Relaxed structures from a DFT study of Ti on Ga's site at the threading screw (c-type) dislocation in GaN (P63mc)

They can include metastable forms and reference structures, such as a clean host or a free molecule. Learned potentials proposed many of the starting structures, and made any amorphous part.

The defect in the dipole's cell (Ga335N336Ti, charge -1), relaxed in r2SCAN:
672
Lattice="17.5781 -19.2567 2.5678 20.6375 19.2567 -2.5087 0 0 10.3674" pbc="T T T"
N 16.969 10.526 -1.351
N 15.383 13.289 -1.419
N 23.315 10.561 -1.298
N 24.895 13.331 -1.287
N 20.144 10.544 -1.248
N 18.555 13.299 -1.206
N 21.724 13.32 -1.165
N 20.119 16.079 -0.961
N 23.291 16.093 -0.993
Ga 13.75 8.695 -0.927
Ga 26.518 8.736 -0.869
Ga 15.347 11.448 -0.818
Ga 15.344 5.947 -0.662
Ga 24.924 5.985 -0.659
Ga 16.942 8.698 -0.691
Ga 23.331 8.725 -0.659
Ga 24.923 11.479 -0.724
Ga 20.138 8.711 -0.598
Ga 18.539 11.451 -0.63
Ga 21.732 11.467 -0.598
Ga 16.939 14.196 -0.599
Ga 18.543 5.96 -0.509
Ga 21.736 5.974 -0.505
Ga 20.126 14.21 -0.471
Ga 23.319 14.223 -0.51
Ga 16.954 3.212 -0.326
Ga 20.146 3.223 -0.274
Ga 23.33 3.24 -0.334
Ga 18.513 16.953 -0.263
N 4.245 3.239 -0.249
Ga 21.699 16.965 -0.232
Ga 12.195 0.463 0.023
Ga 15.384 0.468 -0.005
Ga 18.569 0.471 0.007
Ga 21.742 0.482 0.016
Ga 24.888 0.512 -0.009
N 7.491 3.227 0.059
N 32.849 3.253 0.075
N 9.259 0.389 0.236
Ga 2.626 2.287 0.233
Ga 17.008 -2.282 0.327
Ga 23.383 -2.265 0.378
Ga 5.822 2.285 0.355
Ga 34.465 2.264 0.398
Ga 13.825 -2.28 0.487
N 9.048 5.944 0.499
N 31.226 5.973 0.515
Ga 26.563 -2.243 0.595
Ga 31.253 2.274 0.648
N 29.544 3.229 0.746
N 10.617 8.694 0.687
Ga 24.979 -5.021 0.772
N 8.946 -3.141 0.783
N 10.735 3.21 0.807
N 29.655 8.738 0.76
N 7.428 -5.919 0.929
Ga 12.243 -5.018 0.917
Ga 10.632 -2.241 0.944
Ga 9.046 2.384 0.873
Ga 7.389 5.029 0.872
Ga 32.879 5.039 0.89
N 12.219 5.939 0.967
N 28.06 5.977 0.969
N 13.791 8.688 1.029
Ga 26.564 -7.791 1.069
N 31.386 -3.18 1.089
Ga 8.982 7.774 1.145
N 26.483 8.737 1.086
N 15.393 11.425 1.135
Ga 10.649 -7.764 1.156
Ga 28.146 -5.015 1.162
N 24.899 11.498 1.231
N 5.811 -3.161 1.319
N 15.371 5.914 1.295
N 24.905 5.953 1.296
N 16.966 8.677 1.264
N 23.316 8.718 1.295
N 18.56 11.447 1.323
Ga 29.74 -7.794 1.428
Ga 9.061 -4.98 1.372
N 13.799 3.134 1.437
N 26.494 3.167 1.369
Ga 10.58 5.021 1.388
Ga 29.706 5.029 1.379
N 18.553 5.927 1.446
N 21.732 5.943 1.449
N 20.142 8.697 1.355
N 21.728 11.476 1.355
N 16.992 14.19 1.353
N 23.31 14.253 1.444
Ga 7.476 -7.765 1.511
N 34.537 -3.193 1.48
Ga 29.72 -2.236 1.475
Ga 12.162 7.782 1.529
N 20.142 14.231 1.482
N 16.972 3.163 1.631
N 23.332 3.18 1.623
Ga 28.112 7.808 1.573
Ga 13.756 10.53 1.63
Ga 31.329 -5.037 1.651
N 7.159 -0.369 1.667
N 28.22 0.355 1.692
N 20.154 3.176 1.682
Ga 26.522 10.568 1.729
N 18.553 16.99 1.691
N 21.715 17.002 1.723
Ga 5.874 -5.028 1.79
N 1.02 -0.409 1.849
N 4.16 -0.389 1.807
N 32.903 -0.401 1.767
Ga 26.534 5.049 1.84
Ga 15.347 7.778 1.832
Ga 15.372 13.247 1.812
Ga 7.393 -2.251 1.894
N 36.067 -0.415 1.903
Ga 28.144 2.298 1.884
Ga 13.75 5.025 1.865
Ga 24.933 7.807 1.862
Ga 16.952 10.519 1.88
Ga 23.335 10.557 1.931
Ga 24.927 13.319 1.941
N 29.499 -0.316 2.005
N 12.249 0.289 1.978
N 15.412 0.394 1.951
N 18.588 0.417 1.963
N 21.773 0.424 1.973
N 24.972 0.409 1.953
Ga 18.547 7.785 1.994
Ga 21.742 7.799 2.006
Ga 20.145 10.537 1.984
Ga 18.552 13.27 2.024
Ga 32.916 -2.305 2.092
Ga 12.228 2.218 2.055
Ga 16.951 5.039 2.096
Ga 23.343 5.055 2.094
Ga 21.734 13.3 2.064
Ga 4.244 -2.278 2.189
N 2.615 2.352 2.189
Ga 20.148 5.048 2.165
Ga 23.318 16.058 2.234
N 15.402 -16.024 2.311
N 18.609 -16.022 2.253
N 17.016 -2.335 2.282
N 20.206 -2.326 2.262
N 23.407 -2.326 2.337
Ga 8.802 0.344 2.312
Ga 15.381 2.287 2.318
Ga 24.946 2.311 2.291
N 5.801 2.38 2.304
Ga 20.126 16.041 2.267
N 13.836 -2.359 2.439
Ga 18.566 2.299 2.399
Ga 21.756 2.307 2.4
N 34.447 2.34 2.359
N 17 -13.286 2.512
N 20.209 -13.285 2.514
N 18.613 -5.069 2.488
N 21.808 -5.065 2.531
N 18.607 -10.547 2.612
N 17.012 -7.807 2.637
N 20.21 -7.807 2.618
N 15.419 -5.076 2.591
N 26.635 -2.355 2.574
Ga 2.593 0.462 2.588
Ga 5.711 0.474 2.587
Ga 31.364 0.474 2.606
N 13.799 -13.27 2.676
N 23.42 -13.294 2.691
N 15.406 -10.542 2.697
N 21.812 -10.549 2.684
N 25.002 -5.06 2.728
Ga 17.006 -0.452 2.703
Ga 20.184 -0.445 2.704
Ga 23.374 -0.434 2.728
Ga 26.58 -0.438 2.74
Ga 34.465 0.434 2.659
Ga 37.645 0.452 2.659
N 31.244 2.379 2.676
Ga 17.011 -16.974 2.801
N 13.812 -7.809 2.808
N 23.409 -7.807 2.751
Ga 13.845 -0.458 2.756
N 8.961 2.271 2.829
N 7.418 5.058 2.826
N 32.848 5.09 2.837
N 25.011 -10.561 2.912
N 12.199 -10.529 2.932
N 12.232 -5.086 2.87
N 10.678 -2.419 2.904
N 26.593 -7.819 3.024
Ga 18.616 -3.2 2.981
Ga 21.802 -3.191 3.012
Ga 4.195 3.211 2.978
Ga 15.413 -14.228 3.139
Ga 18.601 -14.223 3.065
Ga 21.787 -14.223 3.149
N 10.609 -7.765 3.114
N 28.181 -5.105 3.119
Ga 15.444 -3.207 3.072
Ga 10.714 -0.533 3.11
N 9.029 7.762 3.103
Ga 17.013 -11.471 3.247
Ga 20.198 -11.468 3.243
Ga 17.028 -5.958 3.21
Ga 20.207 -5.952 3.183
Ga 24.996 -3.174 3.176
Ga 32.86 3.196 3.248
Ga 18.612 -8.712 3.262
Ga 21.794 -8.71 3.322
Ga 23.387 -5.947 3.305
N 9.009 -4.987 3.333
Ga 7.372 3.178 3.272
N 29.646 5.016 3.336
Ga 13.83 -11.46 3.407
Ga 23.379 -11.473 3.401
Ga 15.431 -8.714 3.353
N 29.783 -7.814 3.384
Ga 13.853 -5.97 3.393
Ga 12.301 -3.237 3.371
N 29.887 -2.586 3.39
N 10.625 4.969 3.35
Ga 24.968 -8.722 3.532
N 7.432 -7.75 3.469
N 12.203 7.747 3.487
N 28.071 7.794 3.528
Ga 12.238 -8.7 3.587
Ga 26.544 -5.972 3.592
N 31.418 -5.112 3.599
N 13.79 10.521 3.587
Ga 10.649 -11.465 3.709
Ga 10.654 -5.93 3.738
N 5.844 -4.978 3.748
Ga 28.164 -3.274 3.675
Ga 8.976 5.923 3.724
Ga 31.291 5.947 3.743
N 26.489 10.565 3.684
N 27.992 2.236 3.843
N 13.795 4.983 3.823
N 26.472 5.034 3.794
N 15.377 7.758 3.788
N 24.9 7.799 3.817
N 16.969 10.527 3.833
N 15.382 13.29 3.765
Ga 9.062 -8.692 3.919
Ga 28.148 -8.721 3.856
N 7.427 -2.169 3.852
Ga 29.698 3.161 3.945
N 18.556 7.774 3.947
Ga 10.571 8.696 3.915
N 20.145 10.543 3.937
N 23.316 10.559 3.885
N 24.896 13.329 3.896
Ga 29.748 -5.977 4.004
Ga 9.077 -3.163 3.988
N 33.02 -2.336 4.031
Ga 29.69 -0.8 4.03
N 12.24 2.177 3.999
Ga 10.562 3.136 3.999
N 23.311 5.036 4.047
N 21.73 7.789 3.958
Ga 29.703 8.721 3.987
N 18.557 13.297 3.979
N 21.725 13.319 4.019
N 4.253 -2.231 4.144
N 16.968 5.009 4.051
N 20.143 5.024 4.119
Ga 7.476 -5.928 4.156
N 24.883 2.28 4.243
Ga 12.153 5.929 4.194
Ga 28.121 5.96 4.192
N 20.12 16.08 4.223
N 23.292 16.092 4.191
Ga 31.389 -3.307 4.334
N 15.383 2.247 4.272
Ga 13.75 8.695 4.257
Ga 26.525 8.725 4.313
N 31.283 0.106 4.446
N 18.56 2.265 4.353
N 21.732 2.274 4.354
Ga 15.346 11.448 4.365
Ga 5.892 -3.174 4.544
N 2.639 0.502 4.541
N 5.844 0.535 4.519
Ga 15.345 5.947 4.522
Ga 24.933 5.979 4.523
Ga 16.942 8.698 4.493
Ga 23.334 8.723 4.525
Ga 24.926 11.475 4.459
N 34.478 0.485 4.616
N 37.666 0.492 4.613
Ga 26.528 3.241 4.589
Ga 20.139 8.711 4.586
Ga 18.54 11.449 4.555
Ga 21.733 11.466 4.585
Ga 16.941 14.192 4.586
Ga 34.538 -3.263 4.705
N 13.775 -0.506 4.712
N 16.977 -0.489 4.657
N 20.157 -0.482 4.658
N 23.311 -0.481 4.681
N 26.391 -0.49 4.7
Ga 13.742 3.199 4.66
Ga 18.544 5.96 4.675
Ga 21.739 5.973 4.678
Ga 20.127 14.21 4.712
Ga 23.32 14.221 4.674
N 17.002 -16.916 4.76
Ga 23.335 3.239 4.849
N 18.599 -3.225 4.936
Ga 7.501 -0.403 4.905
Ga 28.03 0.476 4.903
N 4.242 3.239 4.935
Ga 16.955 3.212 4.858
Ga 20.148 3.223 4.91
Ga 18.514 16.957 4.918
N 18.601 -14.175 5.019
N 15.392 -3.229 5.029
N 21.803 -3.224 4.969
Ga 32.894 -0.555 5.011
Ga 4.25 -0.448 5.04
Ga 21.7 16.965 4.952
N 15.402 -14.18 5.095
N 21.797 -14.168 5.102
N 20.211 -5.964 5.137
N 25.012 -3.225 5.137
Ga 1.045 -0.46 5.077
Ga 36.066 -0.47 5.126
N 10.461 -0.403 5.091
N 17.004 -11.441 5.2
N 20.206 -11.439 5.196
N 18.608 -8.702 5.215
N 17.005 -5.963 5.164
Ga 12.195 0.462 5.207
Ga 15.384 0.468 5.178
Ga 18.569 0.471 5.191
Ga 21.74 0.482 5.2
Ga 24.882 0.512 5.175
N 7.49 3.228 5.243
N 32.815 3.301 5.209
N 15.405 -8.698 5.307
N 21.812 -8.707 5.277
N 13.796 -5.957 5.35
N 23.416 -5.968 5.262
N 12.166 -3.202 5.335
N 23.407 -11.452 5.356
N 13.805 -11.433 5.361
N 9.259 0.389 5.42
Ga 2.622 2.287 5.416
Ga 15.406 -16.065 5.545
Ga 18.593 -16.052 5.482
N 12.198 -8.694 5.543
N 25.012 -8.724 5.489
Ga 17.008 -2.282 5.511
Ga 20.196 -2.278 5.49
Ga 5.821 2.286 5.538
N 26.614 -5.967 5.552
N 28.242 -3.182 5.643
Ga 23.384 -2.265 5.561
Ga 34.414 2.274 5.573
Ga 17.006 -13.304 5.741
Ga 20.188 -13.298 5.743
N 10.607 -11.457 5.666
N 10.59 -5.929 5.697
Ga 18.612 -5.033 5.718
Ga 13.824 -2.281 5.671
N 9.048 5.946 5.683
N 31.226 5.993 5.702
Ga 18.604 -10.545 5.842
N 28.196 -8.735 5.814
Ga 20.203 -7.788 5.848
Ga 15.426 -5.035 5.822
Ga 21.798 -5.03 5.76
Ga 26.562 -2.238 5.778
Ga 13.83 -13.297 5.903
Ga 23.372 -13.305 5.918
Ga 15.423 -10.542 5.927
Ga 21.79 -10.545 5.914
N 9.019 -8.694 5.875
Ga 17.019 -7.788 5.868
N 29.595 3.244 5.901
N 10.617 8.698 5.871
N 29.652 8.744 5.943
Ga 13.832 -7.787 6.038
Ga 23.388 -7.788 5.98
N 29.789 -5.964 5.963
Ga 24.979 -5.02 5.957
N 8.946 -3.142 5.967
N 10.735 3.211 5.99
Ga 24.975 -10.558 6.14
N 7.429 -5.922 6.112
Ga 12.242 -5.019 6.101
Ga 10.632 -2.241 6.128
Ga 9.046 2.384 6.056
Ga 31.322 2.355 6.065
Ga 7.389 5.03 6.056
Ga 32.881 5.063 6.068
N 28.053 5.984 6.144
Ga 12.237 -10.541 6.158
N 12.219 5.94 6.151
N 13.791 8.69 6.213
Ga 10.649 -7.766 6.34
Ga 26.565 -7.789 6.254
Ga 28.15 -5.007 6.348
N 31.379 -3.173 6.277
Ga 8.983 7.776 6.329
N 26.481 8.74 6.268
N 15.391 11.433 6.319
N 16.964 8.681 6.447
N 24.898 11.499 6.414
N 5.812 -3.162 6.503
N 26.499 3.182 6.545
N 15.371 5.916 6.479
N 24.903 5.957 6.479
N 20.14 8.7 6.539
N 23.314 8.72 6.479
N 18.557 11.453 6.508
N 21.727 11.477 6.539
N 16.983 14.209 6.539
Ga 29.739 -7.794 6.611
Ga 9.061 -4.982 6.556
N 13.799 3.135 6.621
Ga 10.58 5.022 6.572
Ga 29.704 5.047 6.553
N 18.552 5.929 6.63
N 21.731 5.944 6.633
N 23.309 14.253 6.628
Ga 7.477 -7.769 6.695
N 34.54 -3.201 6.664
Ga 29.738 -2.206 6.676
Ga 12.162 7.784 6.713
N 20.14 14.233 6.666
Ga 31.327 -5.037 6.827
N 16.972 3.163 6.815
N 23.335 3.183 6.806
Ga 28.11 7.812 6.755
Ga 13.756 10.533 6.814
N 7.159 -0.37 6.85
N 28.197 0.371 6.882
N 20.155 3.177 6.866
Ga 26.52 10.57 6.912
N 18.553 16.992 6.871
N 21.714 17.002 6.906
Ga 5.874 -5.03 6.974
N 1.021 -0.409 7.032
N 4.16 -0.39 6.99
N 32.925 -0.427 6.991
Ga 28.152 2.322 7.049
Ga 13.75 5.026 7.049
Ga 26.533 5.059 7.026
Ga 15.346 7.779 7.016
Ga 24.932 7.81 7.046
Ga 15.368 13.254 6.997
Ga 7.393 -2.252 7.077
N 36.072 -0.409 7.085
N 15.412 0.395 7.134
N 18.587 0.418 7.147
N 24.967 0.417 7.138
Ga 16.95 10.523 7.063
Ga 23.334 10.558 7.115
Ga 24.926 13.32 7.124
N 29.501 -0.213 7.196
N 12.249 0.29 7.162
N 21.772 0.425 7.157
Ga 12.228 2.219 7.238
Ga 18.545 7.787 7.178
Ga 21.741 7.801 7.189
Ga 20.142 10.541 7.167
Ga 18.545 13.279 7.208
Ga 21.733 13.3 7.248
Ga 32.925 -2.321 7.284
Ga 16.95 5.04 7.28
Ga 20.148 5.049 7.349
Ga 23.342 5.058 7.278
N 18.602 -16.023 7.438
Ga 4.244 -2.279 7.372
N 20.208 -2.325 7.446
N 2.612 2.352 7.373
Ga 23.318 16.058 7.418
N 15.383 -16.029 7.503
N 17.016 -2.335 7.466
N 23.409 -2.323 7.52
Ga 8.802 0.344 7.495
Ga 15.381 2.288 7.502
Ga 24.952 2.317 7.475
N 5.799 2.38 7.488
N 34.407 2.359 7.539
Ga 20.125 16.041 7.45
N 13.836 -2.358 7.622
Ti 31.298 0.522 7.646
Ga 18.566 2.3 7.582
Ga 21.757 2.309 7.583
N 16.999 -13.287 7.696
N 20.208 -13.286 7.698
N 18.614 -5.068 7.671
N 21.81 -5.064 7.715
N 18.607 -10.547 7.796
N 17.013 -7.806 7.821
N 20.212 -7.807 7.802
N 15.419 -5.076 7.775
N 26.639 -2.346 7.757
Ga 34.476 0.447 7.839
Ga 2.594 0.462 7.772
Ga 5.711 0.474 7.77
Ga 37.648 0.453 7.844
N 13.803 -13.259 7.859
N 23.421 -13.293 7.875
N 15.409 -10.538 7.88
N 21.812 -10.548 7.868
N 23.411 -7.805 7.935
N 25.007 -5.056 7.912
Ga 13.845 -0.457 7.94
Ga 17.006 -0.451 7.886
Ga 20.184 -0.444 7.888
Ga 23.371 -0.432 7.912
Ga 26.565 -0.432 7.922
Ga 16.998 -16.975 7.987
N 13.813 -7.807 7.991
N 8.96 2.271 8.013
N 7.418 5.058 8.01
N 32.848 5.11 8.025
N 25.013 -10.556 8.096
N 12.2 -10.523 8.114
N 12.232 -5.085 8.053
N 10.678 -2.419 8.088
N 31.144 2.511 8.102
Ga 18.6 -14.223 8.248
N 26.599 -7.807 8.209
Ga 18.617 -3.199 8.164
Ga 21.804 -3.19 8.195
Ga 4.194 3.211 8.161
Ga 15.41 -14.227 8.322
Ga 21.787 -14.222 8.332
N 10.608 -7.763 8.297
N 28.199 -5.072 8.305
Ga 15.444 -3.207 8.256
Ga 10.714 -0.533 8.294
N 9.029 7.762 8.287
Ga 17.013 -11.471 8.43
Ga 20.198 -11.468 8.427
Ga 18.613 -8.712 8.445
Ga 17.029 -5.957 8.393
Ga 20.209 -5.951 8.367
Ga 25.001 -3.17 8.36
Ga 15.432 -8.712 8.536
Ga 21.795 -8.709 8.506
Ga 23.39 -5.945 8.489
N 9.009 -4.986 8.516
Ga 7.371 3.178 8.456
Ga 32.845 3.234 8.492
N 10.625 4.969 8.534
N 29.608 5.074 8.511
Ga 13.832 -11.452 8.59
Ga 23.38 -11.471 8.585
N 29.784 -7.807 8.568
Ga 13.853 -5.969 8.577
Ga 12.301 -3.236 8.555
N 29.919 -2.474 8.615
Ga 24.973 -8.715 8.715
N 7.431 -7.747 8.652
N 12.203 7.747 8.671
N 28.06 7.815 8.712
Ga 12.238 -8.696 8.77
Ga 26.557 -5.956 8.774
N 31.415 -5.095 8.778
N 13.791 10.52 8.77
Ga 10.648 -11.452 8.895
Ga 10.654 -5.928 8.921
N 5.843 -4.977 8.932
Ga 28.19 -3.234 8.858
Ga 8.976 5.922 8.907
Ga 31.277 5.957 8.922
N 26.485 10.573 8.868
Ga 28.15 -8.717 9.04
N 7.427 -2.169 9.036
N 27.97 2.265 9.004
N 13.795 4.983 9.006
N 26.462 5.046 8.982
N 15.377 7.758 8.971
N 24.896 7.804 9
Ga 9.061 -8.687 9.103
N 18.555 7.774 9.131
N 21.728 7.791 9.142
Ga 10.571 8.695 9.098
Ga 29.75 -5.97 9.191
Ga 9.077 -3.162 9.171
N 33.003 -2.289 9.231
N 12.24 2.177 9.183
Ga 10.562 3.136 9.183
Ga 29.644 3.242 9.163
N 16.967 5.009 9.234
N 23.307 5.037 9.231
Ga 29.699 8.728 9.171
Ga 7.475 -5.926 9.34
N 4.253 -2.232 9.328
Ga 29.769 -0.681 9.3
N 20.141 5.025 9.302
N 24.877 2.282 9.427
Ga 12.152 5.929 9.378
Ga 28.103 5.988 9.38
Ga 31.393 -3.303 9.526
N 15.383 2.247 9.456
N 18.559 2.264 9.537
N 21.729 2.274 9.537
Ga 5.892 -3.174 9.728
N 31.327 0.446 9.688
N 2.642 0.502 9.724
N 5.846 0.535 9.703
N 16.977 -0.489 9.841
N 20.158 -0.482 9.842
N 34.507 0.493 9.792
N 37.673 0.492 9.798
Ga 13.742 3.199 9.843
Ga 26.515 3.25 9.776
N 16.993 -16.914 9.945
Ga 34.529 -3.24 9.896
N 13.775 -0.506 9.896
N 23.315 -0.48 9.865
N 26.405 -0.486 9.877
N 18.599 -3.225 10.119
Ga 7.501 -0.403 10.089
Ga 28.017 0.517 10.088
N 18.599 -14.174 10.203
N 15.392 -3.228 10.212
N 21.803 -3.224 10.152
Ga 32.89 -0.499 10.177
Ga 4.252 -0.449 10.224
N 15.399 -14.175 10.278
N 21.797 -14.168 10.286
N 17.006 -5.962 10.347
N 20.211 -5.964 10.321
N 25.012 -3.223 10.321
Ga 1.05 -0.461 10.261
Ga 36.077 -0.474 10.311
N 10.462 -0.403 10.274
N 17.004 -11.44 10.384
N 20.206 -11.439 10.38
N 18.609 -8.702 10.398
N 23.416 -5.968 10.445
N 23.407 -11.453 10.539
N 13.806 -11.425 10.545
N 15.406 -8.696 10.49
N 21.812 -8.707 10.46
N 13.796 -5.956 10.533
N 12.166 -3.201 10.518
Ga 15.392 -16.061 10.72
Ga 18.588 -16.052 10.664
N 12.199 -8.69 10.727
N 25.011 -8.724 10.671
N 26.613 -5.97 10.732
Ga 20.196 -2.278 10.673
N 28.235 -3.194 10.813
Ga 17.004 -13.303 10.925
Ga 20.188 -13.298 10.926
N 10.605 -11.445 10.852
N 10.59 -5.927 10.881
Ga 18.612 -5.032 10.901
Ga 21.798 -5.029 10.944
Ga 18.604 -10.545 11.026
N 28.196 -8.734 10.998
Ga 20.203 -7.787 11.032
Ga 15.426 -5.034 11.005
Ga 13.832 -13.286 11.088
Ga 23.371 -13.305 11.101
Ga 15.425 -10.539 11.111
Ga 21.79 -10.545 11.097
N 9.018 -8.688 11.059
Ga 17.019 -7.787 11.052
N 29.791 -5.963 11.148
Ga 13.833 -7.785 11.222
Ga 23.388 -7.789 11.163
Ga 24.975 -10.558 11.324
Ga 12.237 -10.536 11.343
